Relaxed structures from a DFT study of these cases:
- an O vacancy with added 2 H near the interface of amorphous Al2O3 on bixbyite In2O3(001)
- an O vacancy near the interface of amorphous Al2O3 on bixbyite In2O3(001)

They can include metastable forms and reference structures, such as a clean host or a free molecule. Learned potentials proposed many of the starting structures, and made any amorphous part.

A periodic cell (Al44H2In48O137), relaxed in r2SCAN:
231
Lattice="10.1571 0 0 0 10.1571 0 0 0 26.5713" pbc="T T T"
O 6.52 4.064 0.081
O 1.971 4.517 0.254
O 3.896 9.472 0.321
In 2.687 7.776 0.947
In 7.888 2.708 1.103
In 0.099 4.965 1.081
In 7.62 7.765 1.139
In 0.223 9.841 1.058
In 5.3 0.575 1.238
In 2.718 2.795 1.23
In 5.368 5.445 1.258
O 9.324 1.256 2.066
O 1.215 6.452 2.119
O 6.323 9.106 2.117
O 4.219 4.036 2.2
O 4.022 6.801 2.318
O 9.091 8.672 2.445
O 1.736 9.178 2.387
O 3.675 1.344 2.52
O 8.749 4.147 2.458
O 6.812 6.351 2.508
O 6.519 1.754 2.595
O 1.379 3.651 2.661
In 7.84 0.135 3.31
In 2.671 5.259 3.303
In 0.492 7.774 3.636
In 4.934 2.687 3.743
In 9.989 2.685 3.668
In 5.53 7.772 3.662
In 2.675 0.165 3.973
In 7.809 5.239 4.047
O 4.013 8.743 4.742
O 1.361 1.71 4.808
O 6.459 3.692 4.798
O 9.119 6.83 4.786
O 6.808 9.207 4.841
O 8.758 1.275 4.853
O 3.67 4.152 4.878
O 1.74 6.369 4.868
O 9.224 4.043 5.237
O 6.338 6.456 5.221
O 1.252 9.122 5.191
O 4.113 1.349 5.254
In 0.165 0.504 6.21
In 2.696 2.714 6.192
In 7.789 2.706 6.201
In 5.233 4.914 6.206
In 0.17 5.604 6.201
In 2.68 7.798 6.193
In 7.776 7.797 6.196
In 5.246 9.986 6.187
O 6.352 1.373 7.17
O 1.277 4.064 7.179
O 4.11 6.455 7.164
O 9.208 9.134 7.217
O 6.806 4.134 7.53
O 8.759 6.377 7.544
O 3.656 9.222 7.54
O 1.723 1.298 7.569
O 9.12 1.745 7.63
O 4.029 3.669 7.643
O 6.441 8.771 7.62
O 1.366 6.851 7.663
In 7.774 0.186 8.394
In 2.698 5.243 8.383
In 0.501 2.737 8.723
In 5.575 2.711 8.731
In 4.887 7.797 8.693
In 9.97 7.792 8.761
In 7.785 5.245 9.046
In 2.694 0.192 9.079
O 6.423 6.823 9.803
O 6.795 1.276 9.939
O 4.022 1.749 9.92
O 9.128 3.683 9.867
O 3.685 6.34 9.93
O 1.717 4.18 9.979
O 1.323 8.781 9.992
O 8.751 9.259 10.02
O 1.257 1.41 10.338
O 6.378 4.061 10.279
O 9.188 6.471 10.342
O 4.077 9.142 10.323
In 7.782 2.715 11.234
In 5.281 5.594 11.242
In 2.712 7.728 11.182
In 7.681 7.813 11.207
In 5.194 0.541 11.284
In 2.684 2.733 11.297
In 0.133 4.924 11.28
In 0.123 10.079 11.278
O 4.16 4.051 12.184
O 6.299 9.163 12.238
O 9.152 1.314 12.415
O 1.262 6.54 12.399
O 6.396 1.862 12.621
O 8.73 4.114 12.632
O 6.781 6.411 12.616
H 1.559 9.581 12.633
O 1.352 3.716 12.737
O 3.998 6.911 12.677
O 3.584 1.33 12.835
O 9.059 8.603 12.838
In 2.768 5.27 13.348
In 7.565 0.233 13.466
H 8.584 8.083 13.534
In 4.898 2.752 13.844
In 9.975 2.787 13.888
In 5.474 7.771 13.923
In 7.795 5.288 14.129
In 0.544 7.483 14.112
In 2.495 0.18 14.259
O 3.771 4.259 14.825
O 8.825 6.999 14.885
O 6.961 8.964 14.881
O 4.091 9.088 14.945
O 1.026 1.558 15.11
O 6.673 3.583 15.11
O 5.78 1.228 15.186
O 8.628 1.162 15.224
O 0.972 9.151 15.219
O 9.302 4.203 15.324
O 6.045 6.154 15.277
O 2.099 6.384 15.319
Al 7.201 2.019 15.807
Al 7.952 8.106 15.991
Al 4.729 0.139 16.077
Al 10.067 0.252 16.051
O 3.31 1.189 16.257
Al 3.077 4.845 16.331
Al 6.024 4.755 16.296
O 1.565 3.899 16.448
Al 1.876 2.105 16.734
Al 10.139 4.722 16.751
Al 1.723 7.087 16.922
O 9.139 9.067 16.914
O 4.629 4.05 17.138
O 0.085 6.449 17.226
O 7.466 4.863 17.418
O 7.053 7.596 17.386
O 0.601 1.074 17.533
O 7.247 2.055 17.564
O 5.545 9.871 17.564
O 2.894 6.004 17.719
O 1.459 8.458 18.012
O 9.731 3.893 18.34
Al 7.97 3.433 18.449
Al 7.587 6.31 18.429
Al 9.831 8.176 18.37
O 2.426 2.775 18.474
Al 4.152 3.171 18.59
Al 5.827 8.278 18.585
Al 6.471 0.792 18.714
O 4.115 7.975 18.969
Al 0.745 0.722 19.277
O 4.976 1.769 19.372
Al 1.081 3.59 19.377
O 6.18 6.566 19.395
Al 2.586 8.707 19.376
Al 3.383 6.193 19.482
O 8.895 6.971 19.457
O 6.793 9.391 19.598
O 9.73 9.548 19.605
O 6.898 3.892 19.733
O 4.278 4.525 19.698
O 2.437 0.26 19.754
O 7.694 1.436 20.011
O 0.3 2.192 20.19
O 1.857 4.885 20.259
O 2.097 7.313 20.31
Al 5.951 5.301 20.617
Al 8.215 9.839 20.665
Al 3.938 0.994 20.783
Al 6.507 2.551 20.936
O 4.302 6.27 21.217
Al 8.576 6.791 21.275
O 3.113 2.459 21.519
Al 3.721 4.203 21.461
Al 9.298 2.269 21.606
O 5.551 1.211 21.734
O 7.324 5.671 21.723
Al 1.659 6.153 21.664
O 5.468 3.934 21.813
O 7.893 8.376 21.796
O 3.732 9.492 21.757
O 9.169 0.535 22.012
O 10.052 6.112 22.013
O 7.783 2.946 22.102
Al 3.997 7.721 22.213
O 0.171 3.399 22.52
O 2.518 4.669 22.691
Al 1.844 2.851 22.833
O 1.489 0.97 22.921
O 2.405 7.349 22.863
Al 6.95 4.224 23.105
Al 2.931 10.153 23.196
Al 0.008 0.07 23.4
Al 9.953 4.956 23.424
Al 6.953 8.293 23.356
Al 5.741 1.18 23.486
O 5.229 7.754 23.487
O 0.113 8.565 23.935
O 6.917 10.024 23.976
O 4.111 0.924 24.101
O 6.131 5.405 24.146
O 6.176 2.731 24.153
O 8.431 4.658 24.177
O 7.962 7.358 24.424
O 0.872 5.863 24.55
O 1.69 3.141 24.6
Al 1.761 7.706 24.55
O 2.499 9.356 24.647
O 9.507 1.066 24.765
Al 4.841 6.355 24.893
Al 2.349 4.874 25.152
O 4.128 4.583 25.285
Al 7.483 5.78 25.284
Al 7.942 0.366 25.373
O 3.146 6.806 25.431
Al 9.451 7.771 25.39
Al 0.489 2.256 25.575
Al 5.29 3.274 25.576
Al 3.241 0.481 25.745
O 6.029 6.741 26.274
O 0.89 8.066 26.298
O 8.622 9.156 26.288
O 4.238 2.013 26.413
O 1.611 1.17 26.512
O 6.949 1.2 26.491
O 9.605 3.24 26.535
O 8.802 6.345 26.534

A periodic cell (Al44H2In48O137), relaxed in r2SCAN:
231
Lattice="10.1571 0 0 0 10.1571 0 0 0 26.5713" pbc="T T T"
O 6.516 4.061 0.087
O 1.974 4.52 0.26
O 3.895 9.475 0.328
In 2.686 7.78 0.95
In 7.889 2.708 1.105
In 0.1 4.966 1.089
In 7.623 7.765 1.141
In 0.224 9.844 1.062
In 5.301 0.58 1.24
In 2.718 2.797 1.236
In 5.371 5.447 1.263
O 9.325 1.258 2.069
O 1.213 6.455 2.128
O 6.324 9.108 2.115
O 4.217 4.042 2.208
O 4.021 6.805 2.319
O 1.734 9.182 2.391
O 3.674 1.347 2.526
O 8.745 4.149 2.464
O 6.812 6.356 2.513
O 9.09 8.673 2.452
O 6.516 1.759 2.599
O 1.377 3.655 2.665
In 7.836 0.139 3.312
In 2.668 5.266 3.311
In 0.491 7.777 3.645
In 9.983 2.692 3.673
In 5.526 7.78 3.662
In 4.931 2.691 3.751
In 2.669 0.174 3.978
In 7.803 5.242 4.053
O 4.006 8.747 4.747
O 1.355 1.722 4.818
O 6.451 3.7 4.809
O 9.115 6.829 4.8
O 6.797 9.214 4.84
O 8.748 1.288 4.852
O 3.666 4.16 4.888
O 1.738 6.375 4.88
O 9.218 4.05 5.249
O 6.327 6.46 5.225
O 1.253 9.129 5.193
O 4.1 1.36 5.261
In 0.156 0.511 6.203
In 2.688 2.732 6.204
In 7.778 2.717 6.209
In 5.22 4.925 6.219
In 0.165 5.609 6.216
In 2.678 7.807 6.207
In 7.765 7.8 6.194
In 5.228 9.989 6.187
O 6.328 1.386 7.173
O 1.274 4.081 7.203
O 4.107 6.464 7.197
O 9.195 9.14 7.182
O 6.79 4.144 7.545
O 1.715 1.306 7.58
O 9.11 1.744 7.626
O 8.749 6.387 7.578
O 6.422 8.77 7.604
O 3.645 9.233 7.553
O 4.013 3.688 7.665
O 1.358 6.861 7.668
In 7.74 0.193 8.369
In 2.693 5.275 8.425
In 0.493 2.729 8.717
In 5.559 2.724 8.746
In 4.893 7.811 8.717
In 9.965 7.819 8.743
In 2.697 0.225 9.095
In 7.747 5.269 9.062
O 9.077 3.674 9.834
O 6.437 6.842 9.85
O 6.791 1.297 9.946
O 8.679 9.223 9.928
O 4.017 1.783 9.964
O 1.717 4.155 9.988
O 3.645 6.422 9.988
O 1.316 8.824 9.999
O 6.339 4.085 10.307
O 4.136 9.203 10.303
O 1.249 1.425 10.387
O 9.272 6.501 10.419
In 0.096 4.787 11.243
In 0.001 10.102 11.196
In 5.22 0.571 11.319
In 7.734 2.736 11.269
In 5.233 5.621 11.272
In 7.711 7.817 11.293
In 2.777 7.913 11.275
In 2.691 2.756 11.353
H 0.348 7.039 11.566
O 1.047 6.739 12.211
O 4.137 4.09 12.266
O 6.291 9.153 12.262
O 9.171 1.422 12.394
O 8.709 4.15 12.636
O 6.737 6.417 12.641
O 6.412 1.825 12.674
O 3.933 6.907 12.741
O 9.217 8.802 12.654
H 2.023 9.272 12.671
O 1.349 3.848 12.784
O 3.563 1.371 12.879
In 7.692 0.146 13.435
In 2.744 5.323 13.49
In 4.906 2.761 13.874
In 9.966 2.817 13.907
In 0.284 7.683 14.023
In 5.475 7.784 13.962
In 7.784 5.316 14.148
In 2.51 0.145 14.285
O 3.803 4.292 14.918
O 6.931 9.024 14.916
O 8.766 6.976 14.966
O 4.09 9.057 15.014
O 1.029 1.599 15.106
O 6.684 3.588 15.108
O 1.841 6.544 15.07
O 8.621 1.166 15.217
O 0.913 9.232 15.204
O 5.718 1.276 15.253
O 9.288 4.202 15.338
O 6.012 6.152 15.297
Al 7.187 2.008 15.802
Al 7.922 8.134 15.998
Al 4.72 0.132 16.117
Al 10.036 0.281 16.068
O 3.276 1.15 16.29
Al 6.036 4.748 16.3
O 1.566 3.905 16.445
Al 3.168 4.651 16.492
Al 1.853 2.088 16.725
Al 10.14 4.744 16.744
Al 1.718 7.102 16.762
O 9.128 9.072 16.928
O 4.708 3.957 17.201
O 0.118 6.453 17.244
O 7.471 4.867 17.422
O 7.031 7.596 17.387
O 0.582 1.092 17.546
O 7.274 2.038 17.566
O 2.925 6.028 17.587
O 5.543 9.871 17.599
O 1.498 8.453 17.923
O 9.736 3.894 18.33
Al 9.877 8.137 18.339
Al 7.976 3.434 18.437
Al 7.594 6.32 18.422
O 2.453 2.796 18.451
Al 5.833 8.27 18.595
Al 6.51 0.775 18.723
Al 4.188 3.116 18.652
O 4.121 7.94 18.95
Al 0.755 0.706 19.281
Al 2.593 8.701 19.305
O 5.008 1.734 19.41
Al 1.081 3.589 19.356
Al 3.351 6.183 19.44
O 6.198 6.561 19.408
O 8.907 6.96 19.447
O 6.819 9.373 19.605
O 9.768 9.514 19.599
O 2.458 0.248 19.731
O 6.896 3.864 19.728
O 4.276 4.524 19.691
O 7.724 1.417 20.027
O 0.322 2.187 20.182
O 1.853 4.919 20.186
O 2.083 7.328 20.265
Al 5.962 5.289 20.612
Al 8.249 9.811 20.662
Al 3.953 0.97 20.803
Al 6.517 2.53 20.943
O 4.286 6.26 21.208
Al 8.584 6.777 21.261
O 3.126 2.46 21.504
Al 3.739 4.214 21.463
Al 9.298 2.255 21.587
Al 1.661 6.166 21.628
O 7.336 5.654 21.719
O 5.563 1.2 21.754
O 5.477 3.929 21.811
O 7.911 8.36 21.798
O 3.743 9.491 21.765
O 9.195 0.52 22.004
O 10.062 6.106 21.999
O 7.789 2.932 22.107
Al 4.002 7.715 22.204
O 0.17 3.391 22.5
O 2.495 4.671 22.643
Al 1.844 2.852 22.815
O 2.402 7.355 22.841
O 1.506 0.971 22.925
Al 6.966 4.218 23.104
Al 2.943 10.148 23.205
Al 0.024 0.069 23.402
Al 9.971 4.95 23.411
Al 6.965 8.287 23.353
Al 5.753 1.173 23.502
O 5.238 7.743 23.477
O 0.12 8.564 23.938
O 6.929 10.015 23.981
O 4.121 0.919 24.113
O 6.144 5.398 24.148
O 6.186 2.728 24.16
O 8.448 4.657 24.173
O 7.97 7.356 24.429
O 0.879 5.869 24.544
Al 1.765 7.701 24.54
O 1.683 3.158 24.585
O 2.505 9.35 24.651
O 9.515 1.067 24.763
Al 4.849 6.348 24.887
Al 2.349 4.884 25.161
O 4.126 4.578 25.263
Al 7.495 5.778 25.282
Al 7.953 0.363 25.376
O 3.151 6.8 25.42
Al 9.461 7.768 25.393
Al 0.493 2.264 25.57
Al 5.29 3.275 25.575
Al 3.243 0.481 25.75
O 6.031 6.736 26.273
O 0.898 8.062 26.301
O 8.633 9.154 26.292
O 4.241 2.017 26.418
O 1.615 1.177 26.508
O 6.956 1.194 26.493
O 9.609 3.241 26.539
O 8.807 6.343 26.538

A periodic cell (Al44H2In48O137), relaxed in r2SCAN:
231
Lattice="10.1571 0 0 0 10.1571 0 0 0 26.5713" pbc="T T T"
O 6.568 4.01 0.131
O 1.965 4.529 0.197
O 3.878 9.41 0.332
In 2.655 7.719 0.928
In 0.102 4.937 1.035
In 7.887 2.666 1.147
In 7.599 7.714 1.142
In 0.212 9.794 1.076
In 2.717 2.802 1.185
In 5.311 5.393 1.19
In 5.271 0.532 1.258
O 9.315 1.213 2.1
O 1.19 6.413 2.134
O 6.311 9.069 2.132
O 4.204 4.006 2.223
O 3.996 6.763 2.305
O 1.723 9.131 2.409
O 3.652 1.324 2.528
O 8.762 4.128 2.48
O 6.765 6.299 2.503
O 9.071 8.628 2.463
O 6.499 1.71 2.628
O 1.379 3.62 2.641
In 7.828 0.101 3.326
In 2.653 5.228 3.305
In 0.487 7.743 3.649
In 9.986 2.675 3.672
In 5.511 7.731 3.654
In 4.915 2.663 3.753
In 2.66 0.145 3.975
In 7.793 5.219 4.044
O 4.006 8.712 4.747
O 1.353 1.704 4.813
O 6.441 3.675 4.814
O 9.105 6.81 4.801
O 8.746 1.266 4.861
O 3.657 4.136 4.897
O 1.735 6.349 4.884
O 6.792 9.177 4.851
O 6.324 6.436 5.231
O 1.25 9.107 5.202
O 4.096 1.325 5.265
O 9.213 4.035 5.257
In 0.157 0.499 6.213
In 2.688 2.704 6.213
In 7.776 2.699 6.216
In 5.22 4.901 6.23
In 0.155 5.601 6.227
In 2.676 7.781 6.215
In 7.762 7.783 6.212
In 5.23 9.961 6.198
O 6.337 1.364 7.163
O 1.279 4.071 7.194
O 4.107 6.445 7.202
O 9.196 9.127 7.192
O 6.801 4.135 7.549
O 3.642 9.207 7.547
O 1.721 1.281 7.55
O 9.113 1.741 7.628
O 8.746 6.382 7.56
O 6.418 8.756 7.623
O 4.021 3.671 7.661
O 1.347 6.851 7.673
In 7.757 0.18 8.4
In 2.693 5.258 8.438
In 0.489 2.74 8.728
In 5.566 2.708 8.755
In 4.88 7.802 8.758
In 9.972 7.819 8.796
In 2.673 0.177 9.099
In 7.769 5.273 9.081
O 6.785 1.304 9.921
O 4.008 1.738 9.909
O 9.106 3.696 9.857
O 6.437 6.848 9.856
O 1.712 4.163 9.981
O 3.65 6.394 9.976
O 1.333 8.797 10.018
O 8.736 9.257 9.956
O 1.232 1.421 10.264
O 6.353 4.088 10.285
O 9.21 6.46 10.331
O 4.099 9.159 10.314
In 5.206 0.543 11.308
In 2.664 2.679 11.327
In 7.749 2.76 11.268
In 0.136 4.889 11.3
In 5.279 5.613 11.301
In 2.736 7.796 11.328
In 7.775 7.806 11.307
In 0.089 10.121 11.319
O 4.129 4.033 12.163
O 6.314 9.145 12.22
O 9.055 1.437 12.353
O 1.216 6.412 12.39
O 6.392 1.841 12.612
O 8.753 4.154 12.65
O 6.837 6.394 12.633
O 1.357 3.648 12.742
O 4.083 6.801 12.706
O 9.211 8.769 12.66
H 1.201 0.511 12.753
O 3.649 1.308 12.802
H 2.223 8.677 12.871
In 7.667 0.154 13.419
In 2.733 5.253 13.392
In 4.917 2.755 13.824
In 9.979 2.743 13.904
In 0.402 7.655 13.893
In 5.483 7.778 13.95
In 2.45 0.165 14.188
In 7.863 5.318 14.176
O 3.823 4.252 14.83
O 6.977 8.973 14.863
O 4.098 9.138 14.95
O 8.91 6.962 14.955
O 6.717 3.599 15.076
O 8.652 1.151 15.187
O 5.782 1.283 15.175
O 1.043 1.589 15.187
O 0.965 9.142 15.217
O 6.062 6.161 15.283
O 2.138 6.338 15.294
O 9.354 4.173 15.371
Al 7.234 2.027 15.777
Al 7.993 8.112 15.944
Al 4.712 0.22 16.051
Al 10.099 0.264 16.073
O 3.324 1.246 16.338
Al 6.022 4.736 16.265
Al 3.121 4.912 16.316
O 1.63 3.947 16.515
Al 1.877 2.14 16.784
Al 0.045 4.759 16.782
Al 1.783 7.156 16.834
O 9.137 9.081 16.914
O 4.649 4.065 17.163
O 0.18 6.479 17.298
O 7.038 7.63 17.341
O 7.476 4.878 17.39
O 7.311 2.095 17.542
O 5.619 9.982 17.495
O 0.585 1.103 17.576
O 3.072 6.157 17.657
O 1.471 8.536 17.928
Al 9.845 8.141 18.321
Al 8.008 3.481 18.438
O 9.772 3.951 18.403
Al 7.462 6.318 18.39
Al 5.86 8.438 18.443
O 2.408 2.806 18.559
Al 4.136 3.202 18.612
Al 6.513 0.862 18.691
O 4.186 8.201 18.926
O 5.936 6.472 19.226
Al 0.726 0.72 19.303
Al 3.838 6.399 19.34
Al 2.58 8.75 19.278
O 4.991 1.798 19.384
O 8.768 6.976 19.42
Al 1.087 3.587 19.498
O 6.827 9.416 19.544
O 9.748 9.501 19.623
O 6.894 3.903 19.713
O 4.212 4.555 19.736
O 2.42 0.263 19.777
O 7.695 1.445 20.012
O 2.188 7.252 20.102
O 0.272 2.175 20.238
O 1.818 4.719 20.646
Al 5.911 5.261 20.611
Al 8.215 9.859 20.648
Al 3.938 0.99 20.78
Al 6.505 2.55 20.925
O 4.391 6.355 21.199
Al 8.504 6.826 21.232
Al 1.557 6.316 21.447
O 3.096 2.409 21.542
Al 3.631 4.193 21.511
O 5.562 1.198 21.739
Al 9.329 2.28 21.674
O 7.268 5.708 21.68
O 5.449 3.916 21.8
O 7.846 8.403 21.787
O 3.736 9.48 21.772
O 10.001 6.172 21.945
O 9.148 0.535 22.034
O 7.794 2.974 22.09
Al 4.008 7.723 22.229
O 0.228 3.395 22.6
O 2.361 7.299 22.746
Al 1.909 2.796 22.943
O 1.468 0.929 22.951
Al 6.912 4.212 23.093
O 2.822 4.451 23.086
Al 2.923 10.139 23.192
Al 10.144 0.039 23.407
Al 9.948 4.985 23.37
Al 6.93 8.301 23.356
Al 5.717 1.171 23.489
O 5.215 7.753 23.528
O 0.109 8.53 23.931
O 6.89 10.016 24
O 4.09 0.905 24.12
O 8.421 4.682 24.128
O 6.109 5.387 24.149
O 6.166 2.716 24.168
O 7.952 7.366 24.419
O 0.885 5.835 24.492
Al 1.749 7.628 24.485
O 2.515 9.278 24.617
O 1.712 2.993 24.711
O 9.48 1.013 24.789
Al 4.856 6.356 24.911
Al 2.431 4.779 25.036
Al 7.491 5.782 25.252
O 3.147 6.758 25.34
Al 7.914 0.332 25.397
Al 9.449 7.756 25.392
Al 0.463 2.173 25.617
Al 5.338 3.214 25.641
O 4.223 4.59 25.564
Al 3.219 0.413 25.748
O 6.059 6.738 26.281
O 0.888 8.026 26.297
O 8.611 9.124 26.313
O 4.236 1.951 26.435
O 6.927 1.169 26.522
O 8.806 6.318 26.518
O 1.584 1.076 26.558
O 9.592 3.179 26.567

A periodic cell (Al44H2In48O137, charge +3, net moment 1 μB), relaxed in r2SCAN:
231
Lattice="10.1571 0 0 0 10.1571 0 0 0 26.5713" pbc="T T T"
O 6.539 4.087 0.072
O 1.98 4.517 0.319
O 3.892 9.469 0.342
In 2.681 7.784 0.966
In 7.889 2.715 1.106
In 0.09 4.973 1.095
In 7.607 7.764 1.149
In 0.214 9.838 1.066
In 5.3 0.578 1.243
In 2.715 2.78 1.254
In 5.354 5.443 1.263
O 9.32 1.258 2.077
O 1.205 6.453 2.14
O 6.317 9.11 2.131
O 4.221 4.034 2.217
O 4.01 6.8 2.341
O 1.723 9.183 2.407
O 3.677 1.339 2.54
O 8.745 4.146 2.474
O 6.796 6.352 2.522
O 9.078 8.675 2.462
O 6.517 1.76 2.605
O 1.381 3.64 2.696
In 7.832 0.14 3.308
In 2.66 5.259 3.303
In 0.482 7.779 3.639
In 4.932 2.688 3.746
In 9.977 2.686 3.671
In 5.518 7.777 3.659
In 2.662 0.171 3.977
In 7.798 5.243 4.045
O 1.347 1.712 4.827
O 6.447 3.7 4.814
O 9.108 6.833 4.796
O 4.006 8.749 4.753
O 6.797 9.216 4.849
O 8.744 1.28 4.865
O 3.662 4.16 4.889
O 1.732 6.372 4.882
O 6.326 6.464 5.231
O 1.242 9.127 5.205
O 4.1 1.359 5.266
O 9.209 4.05 5.253
In 0.154 0.512 6.206
In 2.685 2.727 6.183
In 7.778 2.716 6.196
In 5.22 4.923 6.199
In 0.158 5.614 6.19
In 2.665 7.807 6.186
In 7.761 7.803 6.182
In 5.23 9.991 6.171
O 6.328 1.387 7.172
O 1.269 4.084 7.179
O 4.096 6.466 7.165
O 9.191 9.143 7.207
O 6.791 4.142 7.543
O 8.74 6.384 7.548
O 3.639 9.235 7.545
O 1.71 1.318 7.58
O 9.105 1.754 7.64
O 6.42 8.775 7.614
O 4.014 3.683 7.652
O 1.352 6.865 7.672
In 7.739 0.199 8.348
In 2.689 5.263 8.365
In 5.567 2.734 8.724
In 0.491 2.766 8.702
In 4.863 7.815 8.676
In 9.944 7.791 8.739
In 7.764 5.257 9.045
In 2.703 0.228 9.074
O 6.384 6.833 9.809
O 6.801 1.293 9.944
O 4.027 1.786 9.935
O 9.125 3.703 9.864
O 3.67 6.364 9.924
O 1.705 4.219 9.972
O 1.298 8.818 9.997
O 8.673 9.245 9.959
O 1.264 1.461 10.343
O 6.354 4.085 10.3
O 9.144 6.491 10.34
O 4.068 9.177 10.322
In 0.029 10.137 11.098
In 7.774 2.74 11.219
In 5.246 5.631 11.249
In 2.713 7.75 11.167
In 7.616 7.823 11.188
In 5.211 0.566 11.277
In 2.691 2.811 11.278
In 0.137 4.971 11.26
O 4.122 4.137 12.228
O 1.264 6.564 12.32
O 6.256 9.177 12.285
O 9.191 1.269 12.454
O 8.751 4.111 12.597
O 6.435 1.895 12.651
O 6.733 6.389 12.671
O 3.998 6.979 12.704
O 3.652 1.435 12.8
O 1.388 3.767 12.767
O 8.94 8.601 12.769
O 1.282 9.547 13.095
In 2.73 5.393 13.431
H 8.521 7.968 13.4
H 0.548 10.095 13.433
In 7.551 0.225 13.495
In 10.01 2.807 13.822
In 4.941 2.888 13.8
In 0.536 7.67 13.985
In 5.516 7.751 13.994
In 7.804 5.225 14.112
In 2.783 0.345 14.302
O 8.915 6.845 14.691
O 3.86 4.457 14.886
O 7.039 8.958 14.965
O 4.135 9.079 15.006
O 1.068 1.433 15.086
O 6.598 3.682 15.117
O 5.721 1.272 15.218
O 8.548 1.338 15.211
O 1.961 6.731 15.192
O 9.28 4.07 15.328
O 6.194 6.34 15.533
O 9.841 9.046 15.633
Al 7.111 2.121 15.822
Al 8.304 8.088 15.779
Al 9.943 0.568 15.994
Al 4.811 0.089 16.152
O 3.324 1.1 16.361
O 1.605 3.797 16.364
Al 6.045 4.839 16.381
Al 3.174 4.636 16.473
Al 10.139 4.573 16.741
Al 1.897 2.031 16.829
Al 1.659 6.983 16.904
O 4.705 3.946 17.195
O 0.115 6.24 17.281
O 7.536 4.866 17.432
O 0.499 1.081 17.549
O 8.221 7.863 17.52
O 7.204 2.035 17.574
O 5.658 9.727 17.588
O 2.889 5.934 17.659
O 1.315 8.374 17.975
O 9.735 3.759 18.323
Al 7.777 6.356 18.365
O 2.428 2.776 18.47
Al 7.955 3.402 18.475
Al 9.788 7.927 18.552
Al 4.177 3.11 18.658
Al 6.463 0.761 18.767
Al 5.661 8.308 18.788
O 3.968 7.967 18.947
O 6.212 6.612 19.087
Al 0.62 0.666 19.313
O 4.914 1.651 19.349
Al 1.053 3.544 19.412
Al 2.441 8.673 19.367
Al 3.237 6.134 19.494
O 8.966 6.741 19.643
O 9.6 9.473 19.554
O 2.312 0.216 19.738
O 6.812 3.863 19.698
O 4.242 4.514 19.709
O 6.655 9.38 19.759
O 7.669 1.411 20.008
O 0.27 2.155 20.226
O 1.822 4.885 20.217
O 1.96 7.28 20.302
Al 5.913 5.333 20.528
Al 8.157 9.805 20.741
Al 3.927 0.943 20.812
Al 6.515 2.558 20.97
O 4.352 6.372 21.095
Al 8.578 6.729 21.404
O 3.095 2.417 21.505
Al 3.735 4.122 21.476
O 5.545 1.221 21.745
Al 9.314 2.256 21.677
O 7.239 5.679 21.679
Al 1.626 6.118 21.71
O 5.462 3.941 21.799
O 7.896 8.341 21.847
O 3.705 9.486 21.75
O 9.164 0.509 22.025
O 7.798 2.975 22.092
O 10.046 6.054 22.119
Al 4.007 7.716 22.22
O 0.186 3.372 22.574
O 2.53 4.65 22.643
O 1.481 0.956 22.943
Al 1.856 2.826 22.872
O 2.42 7.317 22.864
Al 6.921 4.242 23.106
Al 2.92 10.134 23.215
Al 0.007 0.045 23.43
Al 6.938 8.287 23.405
Al 5.727 1.178 23.506
Al 9.967 4.905 23.518
O 5.213 7.761 23.508
O 0.114 8.536 23.949
O 6.91 10.027 23.99
O 4.094 0.923 24.106
O 6.159 2.742 24.144
O 8.405 4.648 24.188
O 6.116 5.42 24.152
O 7.955 7.341 24.452
O 1.707 3.15 24.632
O 0.897 5.838 24.601
Al 1.76 7.688 24.57
O 2.498 9.336 24.664
O 9.507 1.06 24.778
Al 4.835 6.364 24.918
Al 2.364 4.881 25.233
O 4.136 4.587 25.328
Al 7.463 5.755 25.32
Al 7.937 0.37 25.389
Al 9.442 7.764 25.416
O 3.141 6.801 25.465
Al 0.494 2.249 25.594
Al 5.296 3.269 25.591
Al 3.236 0.472 25.762
O 6.021 6.747 26.297
O 0.882 8.066 26.323
O 8.612 9.157 26.305
O 4.238 2.009 26.427
O 1.609 1.162 26.532
O 6.941 1.218 26.494
O 9.612 3.247 26.543
O 8.797 6.337 26.559
